Relaxed crystal structures

Mg3Ga2B10 (P6/mmm), relaxed in r2SCAN:
{"group": "P6/mmm", "cell": {"a": 3.069, "c": 17.177}, "sites": [["Mg", "1a", 0, 0, 0], ["Ga", "2e", 0, 0, 0.1995], ["Mg", "2e", 0, 0, 0.4], ["B", "4h", "1/3", "2/3", 0.1022], ["B", "4h", "1/3", "2/3", 0.2958], ["B", "2d", "1/3", "2/3", 0.5]]}

Mg3Al2B10 (P6/mmm), relaxed in r2SCAN:
{"group": "P6/mmm", "cell": {"a": 3.038, "c": 16.948}, "sites": [["Mg", "1a", 0, 0, 0], ["Al", "2e", 0, 0, 0.1985], ["Mg", "2e", 0, 0, 0.3978], ["B", "4h", "1/3", "2/3", 0.1054], ["B", "4h", "1/3", "2/3", 0.2909], ["B", "2d", "1/3", "2/3", 0.5]]}

Mg3Ga2Al2B8 (P-3m1), relaxed in r2SCAN:
{"group": "P-3m1", "cell": {"a": 3.053, "c": 19.806}, "sites": [["Mg", "1a", 0, 0, 0], ["Al", "2c", 0, 0, 0.1687], ["Mg", "2c", 0, 0, 0.3357], ["Ga", "2d", "1/3", "2/3", 0.4488], ["B", "2d", "1/3", "2/3", 0.0904], ["B", "2d", "1/3", "2/3", 0.9101], ["B", "2d", "1/3", "2/3", 0.2482], ["B", "2d", "1/3", "2/3", 0.7506]]}

Sc2Mg3Ga2B8 (P-3m1), relaxed in r2SCAN:
{"group": "P-3m1", "cell": {"a": 3.113, "c": 20.668}, "sites": [["Mg", "1a", 0, 0, 0], ["Mg", "2c", 0, 0, 0.1689], ["Sc", "2c", 0, 0, 0.334], ["Ga", "2d", "1/3", "2/3", 0.45], ["B", "2d", "1/3", "2/3", 0.0849], ["B", "2d", "1/3", "2/3", 0.9151], ["B", "2d", "1/3", "2/3", 0.2552], ["B", "2d", "1/3", "2/3", 0.7443]]}

Sc2Mg3Ga2B8 (P-6m2), relaxed in r2SCAN:
{"group": "P-6m2", "cell": {"a": 3.114, "c": 20.903}, "sites": [["Mg", "1a", 0, 0, 0], ["Mg", "2g", 0, 0, 0.1668], ["Sc", "2g", 0, 0, 0.3305], ["Ga", "2h", "1/3", "2/3", 0.4415], ["B", "2h", "1/3", "2/3", 0.0838], ["B", "2i", "2/3", "1/3", 0.0837], ["B", "2h", "1/3", "2/3", 0.2519], ["B", "2i", "2/3", "1/3", 0.2521]]}

Li5GaN4 (I-4m2), relaxed in r2SCAN:
{"group": "I-4m2", "cell": {"a": 3.413, "c": 16.585}, "sites": [["Ga", "2c", 0, 0.5, 0.25], ["Li", "2d", 0, 0.5, 0.75], ["Li", "4f", 0, 0.5, 0.0987], ["Li", "4f", 0, 0.5, 0.8908], ["N", "4e", 0, 0, 0.0385], ["N", "4e", 0, 0, 0.3163]]}

Mg4GaB4N (P-3m1), relaxed in r2SCAN:
{"group": "P-3m1", "cell": {"a": 3.098, "c": 14.147}, "sites": [["N", "1a", 0, 0, 0], ["Ga", "1b", 0, 0, 0.5], ["Mg", "2d", "1/3", "2/3", 0.0767], ["Mg", "2d", "1/3", "2/3", 0.3336], ["B", "2c", 0, 0, 0.2176], ["B", "2d", "1/3", "2/3", 0.7809]]}

CoBe8Ga (R-3m), relaxed in r2SCAN:
{"group": "R-3m", "cell": {"a": 4.138, "c": 35.313}, "sites": [["Be", "9e", 0.5, 0, 0], ["Be", "18h", 0.4973, 0.5027, 0.1184], ["Be", "3b", 0, 0, 0.5], ["Be", "6c", 0, 0, 0.0296], ["Be", "6c", 0, 0, 0.0896], ["Be", "6c", 0, 0, 0.1545], ["Ga", "6c", 0, 0, 0.2735], ["Co", "6c", 0, 0, 0.3923]]}

CoBe8Ga (R-3m), relaxed in r2SCAN:
{"group": "R-3m", "cell": {"a": 4.078, "c": 37.186}, "sites": [["Be", "9e", 0.5, 0, 0], ["Be", "18h", 0.4986, 0.5014, 0.1067], ["Be", "3b", 0, 0, 0.5], ["Be", "6c", 0, 0, 0.0276], ["Be", "6c", 0, 0, 0.0814], ["Ga", "6c", 0, 0, 0.1448], ["Be", "6c", 0, 0, 0.28], ["Co", "6c", 0, 0, 0.3881]]}

CoBe8Ga (R-3m), relaxed in r2SCAN:
{"group": "R-3m", "cell": {"a": 4.185, "c": 34.996}, "sites": [["Be", "9e", 0.5, 0, 0], ["Be", "18h", 0.5018, 0.4982, 0.1207], ["Be", "3b", 0, 0, 0.5], ["Be", "6c", 0, 0, 0.0288], ["Be", "6c", 0, 0, 0.0913], ["Co", "6c", 0, 0, 0.1524], ["Ga", "6c", 0, 0, 0.272], ["Be", "6c", 0, 0, 0.3916]]}

CoBe8Ga (R3m), relaxed in PBEsol:
{"group": "R3m", "cell": {"a": 4.131, "c": 34.919}, "sites": [["Be", "9b", 0.4972, 0.5028, 0], ["Be", "9b", 0.4968, 0.5032, 0.1189], ["Be", "9b", 0.4988, 0.5012, 0.8866], ["Be", "3a", 0, 0, 0.5021], ["Be", "3a", 0, 0, 0.031], ["Be", "3a", 0, 0, 0.9732], ["Be", "3a", 0, 0, 0.0924], ["Be", "3a", 0, 0, 0.9138], ["Co", "3a", 0, 0, 0.1572], ["Ga", "3a", 0, 0, 0.8457], ["Be", "3a", 0, 0, 0.2755], ["Ga", "3a", 0, 0, 0.7275], ["Co", "3a", 0, 0, 0.3928], ["Be", "3a", 0, 0, 0.6113]]}

CoBe8Ga (R3m), relaxed in PBEsol:
{"group": "R3m", "cell": {"a": 4.114, "c": 35.503}, "sites": [["Be", "9b", 0.4988, 0.5012, 0], ["Be", "9b", 0.4964, 0.5036, 0.1186], ["Be", "9b", 0.5024, 0.4976, 0.8898], ["Be", "3a", 0, 0, 0.5031], ["Be", "3a", 0, 0, 0.0312], ["Be", "3a", 0, 0, 0.9731], ["Be", "3a", 0, 0, 0.0905], ["Be", "3a", 0, 0, 0.917], ["Be", "3a", 0, 0, 0.1516], ["Ga", "3a", 0, 0, 0.849], ["Be", "3a", 0, 0, 0.2774], ["Ga", "3a", 0, 0, 0.7262], ["Co", "3a", 0, 0, 0.3933], ["Co", "3a", 0, 0, 0.611]]}

FeBe7GaB (R-3m), relaxed in PBEsol:
{"group": "R-3m", "cell": {"a": 4.131, "c": 34.352}, "sites": [["Be", "9e", 0.5, 0, 0], ["Be", "18h", 0.4968, 0.5032, 0.1171], ["Be", "3b", 0, 0, 0.5], ["Be", "6c", 0, 0, 0.0323], ["B", "6c", 0, 0, 0.0912], ["Be", "6c", 0, 0, 0.155], ["Ga", "6c", 0, 0, 0.2749], ["Fe", "6c", 0, 0, 0.3925]]}

RhBe8Ga (R-3m), relaxed in r2SCAN:
{"group": "R-3m", "cell": {"a": 4.225, "c": 36.07}, "sites": [["Be", "9e", 0.5, 0, 0], ["Be", "18h", 0.4982, 0.5018, 0.1197], ["Be", "3b", 0, 0, 0.5], ["Be", "6c", 0, 0, 0.0293], ["Be", "6c", 0, 0, 0.0904], ["Be", "6c", 0, 0, 0.1544], ["Ga", "6c", 0, 0, 0.2729], ["Rh", "6c", 0, 0, 0.3929]]}

CoBe8Ga (R3m), relaxed in r2SCAN:
{"group": "R3m", "cell": {"a": 4.178, "c": 51.074}, "sites": [["Be", "9b", 0.5012, 0.4988, 0], ["Be", "9b", 0.5015, 0.4985, 0.4005], ["Be", "9b", 0.5022, 0.4978, 0.8011], ["Be", "9b", 0.5011, 0.4989, 0.2025], ["Be", "9b", 0.5006, 0.4994, 0.6016], ["Co", "3a", 0, 0, 0.0248], ["Co", "3a", 0, 0, 0.4259], ["Co", "3a", 0, 0, 0.8274], ["Be", "3a", 0, 0, 0.2286], ["Be", "3a", 0, 0, 0.6265], ["Ga", "3a", 0, 0, 0.3752], ["Ga", "3a", 0, 0, 0.7757], ["Ga", "3a", 0, 0, 0.1756], ["Be", "3a", 0, 0, 0.5765], ["Be", "3a", 0, 0, 0.978], ["Be", "3a", 0, 0, 0.6998], ["Be", "3a", 0, 0, 0.1005], ["Be", "3a", 0, 0, 0.5015], ["Be", "3a", 0, 0, 0.9023], ["Be", "3a", 0, 0, 0.3006]]}

CoBe8Ga (R3m), relaxed in r2SCAN:
{"group": "R3m", "cell": {"a": 4.153, "c": 34.869}, "sites": [["Be", "9b", 0.5, 0.5, 0], ["Be", "9b", 0.4977, 0.5023, 0.1201], ["Be", "9b", 0.5007, 0.4993, 0.8878], ["Be", "3a", 0, 0, 0.5027], ["Be", "3a", 0, 0, 0.0311], ["Be", "3a", 0, 0, 0.9737], ["Be", "3a", 0, 0, 0.0939], ["Be", "3a", 0, 0, 0.9158], ["Co", "3a", 0, 0, 0.1561], ["Ga", "3a", 0, 0, 0.8476], ["Be", "3a", 0, 0, 0.2758], ["Ga", "3a", 0, 0, 0.7282], ["Be", "3a", 0, 0, 0.3924], ["Co", "3a", 0, 0, 0.6105]]}
